Relaxed structures: Pnma SrGd2O4(001) on Fm-3m CaF2(111)

2 cells of SrGd2O4(001) on 5 of CaF2(111), with [010] along [1-21]; the film is strained by −3.7% and −4.6% in the plane and +2.7% along its normal. The learned potential PET-MAD placed the film on the substrate, for up to three pairs of terminations. DFT then relaxed up to 6 Å on each side of the interface, with the rest of the substrate held and the rest of the film rigid, and the same atoms of each slab alone.

The interface (30 Ca, 60 F, 32 Gd, 64 O and 16 Sr atoms), relaxed in r2SCAN+rVV10:
202
Lattice="0 6.6465 0 -9.5934 -3.3233 0 0 0 56" pbc="T T F"
F -9.589 -3.321 6.944
F -7.67 0.002 6.944
F -3.833 0.002 6.944
F -5.752 3.325 6.944
F -1.914 3.325 6.944
Ca -7.673 -2.217 7.753
Ca -9.591 1.106 7.753
Ca -5.754 1.106 7.753
Ca -1.917 1.106 7.753
Ca -3.835 4.429 7.753
F -9.589 -1.108 8.543
F -5.752 -1.108 8.543
F -7.67 2.216 8.543
F -3.833 2.216 8.543
F -1.914 5.539 8.543
F -7.674 -2.216 10.086
F -5.756 1.107 10.086
F -1.918 1.107 10.086
F -3.837 4.43 10.086
F 0 4.43 10.086
Ca -5.76 -1.108 10.87
Ca -7.678 2.215 10.87
Ca -3.841 2.215 10.87
Ca -0.004 2.215 10.87
Ca -1.922 5.538 10.87
F -7.675 -0.002 11.658
F -3.837 -0.002 11.658
F -5.756 3.322 11.658
F -1.919 3.322 11.658
F 0 6.645 11.658
F -5.756 -1.108 13.229
F -7.675 2.215 13.229
F -3.837 2.216 13.229
F 0 2.215 13.229
F -1.919 5.539 13.229
Ca -7.675 0 14.012
Ca -3.837 0 14.012
Ca 0 0 14.012
Ca -5.756 3.323 14.012
Ca -1.919 3.323 14.012
F -7.675 -2.216 14.796
F -5.756 1.108 14.796
F -1.919 1.108 14.796
F -3.837 4.431 14.796
F 0 4.431 14.796
F -7.675 0 16.362
F -3.837 0 16.362
F 0 0 16.362
F -5.756 3.323 16.362
F -1.919 3.323 16.362
Ca -7.675 -2.216 17.146
Ca -5.756 1.108 17.146
Ca -1.919 1.108 17.146
Ca -3.837 4.431 17.146
Ca 0 4.431 17.146
F -5.756 -1.108 17.929
F -7.675 2.215 17.929
F -3.837 2.216 17.929
F 0 2.215 17.929
F -1.919 5.539 17.929
F -7.768 -2.242 19.499
F -5.713 1.113 19.515
F -1.871 1.172 19.511
F -0.018 4.363 19.482
F -3.802 4.47 19.48
Ca -5.765 -1.067 20.235
Ca -1.867 5.545 20.187
Ca -7.715 2.164 20.265
Ca -3.808 2.293 20.276
Ca -0.004 2.144 20.473
F -5.805 3.406 20.892
F -7.679 -0.076 21.041
F -3.663 0.052 21.058
F -1.929 3.484 21.229
F -0.045 6.465 21.163
F -7.43 2.02 22.529
F -5.52 -0.972 22.555
F -4.065 2.466 22.587
F -1.487 1.237 22.858
F -8.11 -2.069 22.975
Ca -6.067 3.56 23.148
F -9.553 0.703 23.217
Ca -3.625 0.38 23.291
Ca -7.426 0.013 23.509
Ca -1.998 3.294 23.636
Ca -9.573 2.972 23.669
F -2.235 5.477 23.955
F -5.375 0.587 24.634
F -4.735 4.031 24.78
F -3.036 1.905 25.042
O -7.6 2.265 25.412
O -7.465 -1.039 25.596
O -0.727 0.448 25.963
O -0.854 3.807 25.984
Sr -5.143 2.226 26.38
Sr -5.203 -1.081 26.493
Gd -8.278 -2.731 26.736
Gd -8.359 0.606 26.731
Gd -1.84 2.128 27.019
Gd -1.818 5.485 27.077
O -3.465 0.454 27.308
O -3.435 3.853 27.317
O -6.368 0.578 28.092
O -6.321 3.873 28.101
O -9.072 -1.104 28.302
O -9.078 2.221 28.313
O -2.205 2.178 29.277
O -2.185 5.514 29.306
Gd -7.06 -1.103 29.592
Gd -3.77 0.531 29.58
Gd -7.05 2.216 29.592
Gd -3.773 3.852 29.567
Sr -0.541 0.537 30.158
Sr -0.548 3.852 30.156
O -5.037 -1.125 30.506
O -5.035 2.196 30.517
O -7.686 0.552 30.919
O -7.687 3.881 30.917
O -2.876 0.538 31.713
O -2.876 3.861 31.713
O -0.226 2.213 32.144
O -0.226 5.537 32.144
Sr -5.359 0.536 32.508
Sr -5.359 3.859 32.508
Gd -2.254 2.202 33.022
Gd -2.254 5.525 33.022
Gd -8.569 -2.752 33.066
Gd -8.569 0.572 33.066
O -7.061 -1.131 33.427
O -7.061 2.192 33.427
O -4.231 -1.076 34.224
O -4.231 2.247 34.224
O -1.648 0.508 34.573
O -1.648 3.832 34.573
O -8.413 -2.759 35.37
O -8.413 0.565 35.37
Gd -6.905 -1.135 35.732
Gd -6.905 2.188 35.732
Gd -3.625 0.557 35.774
Gd -3.625 3.88 35.774
Sr -0.522 2.22 36.289
Sr -0.522 5.543 36.289
O -5.653 0.545 36.651
O -5.653 3.868 36.651
O -3.005 2.22 37.085
O -3.005 5.543 37.085
O -7.802 -1.104 37.862
O -7.802 2.219 37.862
O -0.857 0.544 38.298
O -0.857 3.867 38.298
Sr -5.317 -1.103 38.657
Sr -5.317 2.22 38.657
Gd -8.421 -2.766 39.172
Gd -8.421 0.557 39.172
Gd -2.108 2.186 39.215
Gd -2.108 5.51 39.215
O -3.617 0.564 39.578
O -3.617 3.887 39.578
O -6.445 0.509 40.374
O -6.445 3.832 40.374
O -9.026 -1.074 40.722
O -9.026 2.249 40.722
O -2.262 2.192 41.519
O -2.262 5.515 41.519
Gd -7.049 -1.122 41.924
Gd -3.771 0.568 41.883
Gd -7.049 2.201 41.924
Gd -3.771 3.892 41.883
Sr -0.56 0.538 42.439
Sr -0.56 3.862 42.439
O -5.023 -1.111 42.802
O -5.023 2.213 42.802
O -7.674 0.538 43.233
O -7.674 3.861 43.233
O -2.876 0.538 44.013
O -2.876 3.861 44.013
O -0.212 2.2 44.42
O -0.212 5.524 44.42
Sr -5.321 0.538 44.786
Sr -5.321 3.862 44.786
Gd -8.58 -2.784 45.338
Gd -8.58 0.539 45.338
Gd -2.248 2.201 45.312
Gd -2.248 5.524 45.312
O -7.039 -1.123 45.631
O -7.039 2.2 45.631
O -4.227 -1.123 46.533
O -4.227 2.2 46.533
O -1.42 0.538 46.705
O -1.42 3.861 46.705
O -8.237 -2.785 47.713
O -8.237 0.538 47.713
Gd -6.543 -1.124 47.781
Gd -6.543 2.2 47.781
Gd -3.476 0.538 48.2
Gd -3.476 3.861 48.2
Sr -0.362 2.2 48.306
Sr -0.362 5.523 48.306
O -5.569 0.538 48.704
O -5.569 3.862 48.704
O -2.501 2.199 49.112
O -2.501 5.522 49.112

The strained slab of Pnma SrGd2O4(001) alone (32 Gd, 64 O and 16 Sr atoms), relaxed in r2SCAN+rVV10:
112
Lattice="0 6.6465 0 -9.5934 -3.3233 0 0 0 38.4" pbc="T T F"
O -7.144 -1.1 7.46
O -7.144 2.224 7.46
O -0.66 0.561 7.822
O -0.66 3.885 7.822
Sr -5.03 -1.1 8.298
Sr -5.03 2.223 8.298
Gd -8.16 -2.761 8.373
Gd -8.16 0.562 8.373
Gd -1.61 2.223 8.836
Gd -1.61 5.546 8.836
O -3.333 0.561 8.899
O -3.333 3.884 8.899
O -6.087 0.562 9.913
O -6.087 3.885 9.913
O -8.968 -1.1 10.054
O -8.968 2.224 10.054
O -2.146 2.222 11.021
O -2.146 5.545 11.021
Gd -6.983 -1.099 11.318
Gd -3.729 0.561 11.286
Gd -6.983 2.224 11.318
Gd -3.729 3.884 11.286
Sr -0.473 0.561 11.895
Sr -0.473 3.884 11.895
O -4.949 -1.101 12.258
O -4.949 2.222 12.258
O -7.607 0.562 12.643
O -7.607 3.886 12.643
O -2.807 0.558 13.432
O -2.807 3.881 13.432
O -0.157 2.233 13.863
O -0.157 5.556 13.863
Sr -5.29 0.555 14.227
Sr -5.29 3.878 14.227
Gd -2.184 2.221 14.741
Gd -2.184 5.545 14.741
Gd -8.5 -2.732 14.784
Gd -8.5 0.591 14.784
O -6.992 -1.111 15.146
O -6.992 2.212 15.146
O -4.162 -1.056 15.943
O -4.162 2.267 15.943
O -1.579 0.528 16.292
O -1.579 3.851 16.292
O -8.344 -2.739 17.089
O -8.344 0.584 17.089
Gd -6.836 -1.116 17.451
Gd -3.556 0.577 17.493
Gd -6.836 2.208 17.451
Gd -3.556 3.9 17.493
Sr -0.453 2.239 18.008
Sr -0.453 5.562 18.008
O -5.584 0.564 18.37
O -5.584 3.887 18.37
O -2.936 2.24 18.804
O -2.936 5.563 18.804
O -7.733 -1.085 19.581
O -7.733 2.239 19.581
O -0.788 0.563 20.017
O -0.788 3.886 20.017
Sr -5.248 -1.083 20.377
Sr -5.248 2.24 20.377
Gd -8.352 -2.747 20.891
Gd -8.352 0.576 20.891
Gd -2.039 2.206 20.934
Gd -2.039 5.529 20.934
O -3.548 0.583 21.297
O -3.548 3.907 21.297
O -6.376 0.529 22.093
O -6.376 3.852 22.093
O -8.957 -1.055 22.441
O -8.957 2.268 22.441
O -2.193 2.211 23.238
O -2.193 5.535 23.238
Gd -6.98 -1.102 23.643
Gd -3.701 0.588 23.602
Gd -6.98 2.221 23.643
Gd -3.701 3.911 23.602
Sr -0.491 0.558 24.159
Sr -0.491 3.881 24.159
O -4.953 -1.091 24.521
O -4.953 2.232 24.521
O -7.604 0.557 24.952
O -7.604 3.88 24.952
O -2.807 0.558 25.732
O -2.807 3.881 25.732
O -0.143 2.22 26.139
O -0.143 5.543 26.139
Sr -5.252 0.558 26.505
Sr -5.252 3.881 26.505
Gd -2.178 2.22 27.031
Gd -2.178 5.543 27.031
Gd -8.511 -2.764 27.057
Gd -8.511 0.559 27.057
O -6.97 -1.103 27.35
O -6.97 2.22 27.35
O -4.157 -1.103 28.253
O -4.157 2.22 28.253
O -1.351 0.558 28.424
O -1.351 3.881 28.424
O -8.168 -2.765 29.432
O -8.168 0.558 29.432
Gd -6.474 -1.104 29.5
Gd -6.474 2.219 29.5
Gd -3.407 0.557 29.919
Gd -3.407 3.881 29.919
Sr -0.293 2.22 30.025
Sr -0.293 5.543 30.025
O -5.5 0.558 30.423
O -5.5 3.881 30.423
O -2.432 2.219 30.832
O -2.432 5.542 30.832
